Relaxed structures: Fm-3m LiH(100) on R-3m LaCuO2(01-12)

6 cells of LiH(100) on 2 of LaCuO2(01-12), with [001] along [2-1-10]; the film is strained by +1.1% and −4.0% in the plane and +0.8% along its normal. The learned potential PET-MAD placed the film on the substrate, for up to three pairs of terminations. DFT then relaxed up to 6 Å on each side of the interface, with the rest of the substrate held and the rest of the film rigid, and the same atoms of each slab alone.

The interface (12 Cu, 54 H, 12 La, 54 Li and 24 O atoms), relaxed in r2SCAN+rVV10:
156
Lattice="3.8319 0 0 0 12.1079 0 0 0 48" pbc="T T F"
O 0.004 4.649 6.676
O 0.004 10.703 6.676
La 1.919 5.849 7.16
La 1.919 11.903 7.16
Cu 0.006 2.964 7.252
Cu 0.006 9.018 7.252
O 0.005 1.242 7.755
O 0.005 7.296 7.755
O 1.921 5.856 9.51
O 1.921 11.91 9.51
La 0 1.182 10.154
Cu 1.92 4.185 10.179
La 0 7.236 10.154
Cu 1.92 10.239 10.179
O 1.917 2.508 10.824
O 1.917 8.562 10.824
O 0 1.064 12.588
O 0 7.118 12.588
La 1.916 2.416 13.245
Cu 0 5.443 13.245
La 1.916 8.47 13.245
Cu 0 11.497 13.245
O 0 3.768 13.903
O 0 9.822 13.903
O 1.916 2.276 15.677
O 1.916 8.33 15.677
Cu 1.916 0.602 16.334
La 0 3.628 16.334
Cu 1.916 6.655 16.334
La 0 9.682 16.334
O 1.916 4.981 16.992
O 1.916 11.034 16.992
O 0 3.52 18.767
O 3.831 9.597 18.783
La 1.915 4.906 19.401
La 1.914 10.928 19.447
Cu 3.831 1.873 19.477
Cu 3.831 7.937 19.451
O 3.83 0.191 20.127
O 3.831 6.27 20.101
O 1.916 4.755 21.756
O 1.913 10.787 21.898
Cu 1.914 3.039 22.239
La 3.828 0.104 22.491
La 3.829 6.111 22.48
Cu 1.913 9.072 22.452
O 1.912 1.418 22.988
O 1.913 7.369 23.031
Li 1.908 2.293 24.787
H 1.907 4.754 24.96
Li 1.909 6.981 24.992
H 3.824 10.931 24.967
H 3.825 6.789 25.165
H 3.824 2.536 25.317
Li 3.824 8.845 25.254
Li 3.823 4.492 25.391
H 1.908 8.921 25.438
Li 1.908 10.816 25.438
H 1.907 0.57 25.605
Li 3.823 0.667 25.69
Li 3.824 6.748 27.211
Li 1.907 4.712 27.303
H 3.823 4.698 27.252
H 1.908 6.74 27.299
Li 1.907 8.753 27.32
H 3.823 8.798 27.331
Li 3.822 2.696 27.363
H 1.907 10.774 27.401
H 3.823 0.643 27.49
Li 1.907 0.712 27.473
H 1.907 2.708 27.454
Li 3.823 10.748 27.534
H 1.907 4.739 29.337
Li 1.906 6.736 29.315
H 3.823 6.734 29.337
H 1.907 0.676 29.418
Li 3.822 0.709 29.425
Li 1.907 2.734 29.368
H 3.823 2.719 29.394
Li 3.822 4.737 29.364
Li 3.822 8.717 29.368
H 1.907 8.753 29.368
Li 1.907 10.76 29.419
H 3.823 10.762 29.406
Li 1.906 0.689 31.377
H 3.822 0.689 31.377
H 1.906 2.707 31.377
Li 3.822 2.707 31.377
Li 1.906 4.725 31.377
H 3.822 4.725 31.377
H 1.906 6.743 31.377
Li 3.822 6.743 31.377
Li 1.906 8.761 31.377
H 3.822 8.761 31.377
H 1.906 10.779 31.377
Li 3.822 10.779 31.377
H 1.906 0.689 33.388
Li 3.822 0.689 33.388
Li 1.906 2.707 33.388
H 3.822 2.707 33.388
H 1.906 4.725 33.388
Li 3.822 4.725 33.388
Li 1.906 6.743 33.388
H 3.822 6.743 33.388
H 1.906 8.761 33.388
Li 3.822 8.761 33.388
Li 1.906 10.779 33.388
H 3.822 10.779 33.388
Li 1.906 0.689 35.399
H 3.822 0.689 35.399
H 1.906 2.707 35.399
Li 3.822 2.707 35.399
Li 1.906 4.725 35.399
H 3.822 4.725 35.399
H 1.906 6.743 35.399
Li 3.822 6.743 35.399
Li 1.906 8.761 35.399
H 3.822 8.761 35.399
H 1.906 10.779 35.399
Li 3.822 10.779 35.399
H 1.906 0.689 37.41
Li 3.822 0.689 37.41
Li 1.906 2.707 37.41
H 3.822 2.707 37.41
H 1.906 4.725 37.41
Li 3.822 4.725 37.41
Li 1.906 6.743 37.41
H 3.822 6.743 37.41
H 1.906 8.761 37.41
Li 3.822 8.761 37.41
Li 1.906 10.779 37.41
H 3.822 10.779 37.41
Li 1.906 0.691 39.401
H 3.824 0.691 39.399
H 1.908 2.709 39.399
Li 3.822 2.709 39.401
Li 1.906 4.727 39.401
H 3.824 4.727 39.399
H 1.908 6.745 39.399
Li 3.822 6.745 39.401
Li 1.906 8.763 39.401
H 3.824 8.763 39.399
H 1.908 10.78 39.399
Li 3.822 10.781 39.401
Li 3.826 0.689 41.332
Li 1.91 2.707 41.332
Li 3.826 4.725 41.332
Li 1.91 6.743 41.332
Li 3.826 8.761 41.332
Li 1.91 10.779 41.332
H 1.91 0.69 41.394
H 3.826 2.708 41.394
H 1.91 4.726 41.394
H 3.826 6.744 41.394
H 1.91 8.762 41.394
H 3.826 10.78 41.394

The strained slab of Fm-3m LiH(100) alone (54 H and 54 Li atoms), relaxed in r2SCAN+rVV10:
108
Lattice="3.8319 0 0 0 12.1079 0 0 0 30.24" pbc="T T F"
H 1.907 0.703 7.106
H 3.823 2.721 7.106
H 1.907 4.739 7.106
H 3.823 6.757 7.106
H 1.907 8.775 7.106
H 3.823 10.793 7.106
Li 3.823 0.703 7.152
Li 1.907 2.721 7.152
Li 3.823 4.739 7.152
Li 1.907 6.757 7.152
Li 3.823 8.775 7.152
Li 1.907 10.793 7.152
Li 1.906 0.703 9.103
H 3.822 0.703 9.107
H 1.906 2.721 9.107
Li 3.822 2.721 9.103
Li 1.906 4.739 9.103
H 3.822 4.739 9.107
H 1.906 6.757 9.107
Li 3.822 6.757 9.103
Li 1.906 8.775 9.103
H 3.822 8.775 9.107
H 1.906 10.793 9.107
Li 3.822 10.793 9.103
H 1.905 0.703 11.101
Li 3.821 0.703 11.099
Li 1.905 2.721 11.099
H 3.821 2.721 11.101
H 1.905 4.739 11.101
Li 3.821 4.739 11.099
Li 1.905 6.757 11.099
H 3.821 6.757 11.101
H 1.905 8.775 11.101
Li 3.821 8.775 11.099
Li 1.905 10.793 11.099
H 3.821 10.793 11.101
Li 1.904 0.703 13.09
H 3.82 0.703 13.09
H 1.904 2.72 13.09
Li 3.82 2.72 13.09
Li 1.904 4.739 13.09
H 3.82 4.739 13.09
H 1.904 6.756 13.09
Li 3.82 6.756 13.09
Li 1.904 8.774 13.09
H 3.82 8.774 13.09
H 1.904 10.792 13.09
Li 3.82 10.792 13.09
H 1.904 0.703 15.101
Li 3.82 0.703 15.101
Li 1.904 2.72 15.101
H 3.82 2.72 15.101
H 1.904 4.739 15.101
Li 3.82 4.739 15.101
Li 1.904 6.756 15.101
H 3.82 6.756 15.101
H 1.904 8.774 15.101
Li 3.82 8.774 15.101
Li 1.904 10.792 15.101
H 3.82 10.792 15.101
Li 1.904 0.703 17.112
H 3.82 0.703 17.112
H 1.904 2.72 17.112
Li 3.82 2.72 17.112
Li 1.904 4.739 17.112
H 3.82 4.739 17.112
H 1.904 6.756 17.112
Li 3.82 6.756 17.112
Li 1.904 8.774 17.112
H 3.82 8.774 17.112
H 1.904 10.792 17.112
Li 3.82 10.792 17.112
H 1.904 0.703 19.123
Li 3.82 0.703 19.123
Li 1.904 2.72 19.123
H 3.82 2.72 19.123
H 1.904 4.739 19.123
Li 3.82 4.739 19.123
Li 1.904 6.756 19.123
H 3.82 6.756 19.123
H 1.904 8.774 19.123
Li 3.82 8.774 19.123
Li 1.904 10.792 19.123
H 3.82 10.792 19.123
Li 1.903 0.704 21.114
H 3.822 0.704 21.112
H 1.906 2.722 21.112
Li 3.819 2.722 21.114
Li 1.903 4.74 21.114
H 3.822 4.74 21.112
H 1.906 6.758 21.112
Li 3.819 6.758 21.114
Li 1.903 8.776 21.114
H 3.822 8.776 21.112
H 1.906 10.794 21.112
Li 3.819 10.794 21.114
Li 3.824 0.703 23.045
Li 1.908 2.721 23.045
Li 3.824 4.739 23.045
Li 1.908 6.756 23.045
Li 3.824 8.774 23.045
Li 1.908 10.793 23.045
H 1.907 0.704 23.107
H 3.823 2.722 23.107
H 1.907 4.74 23.107
H 3.823 6.758 23.107
H 1.907 8.775 23.107
H 3.823 10.793 23.107
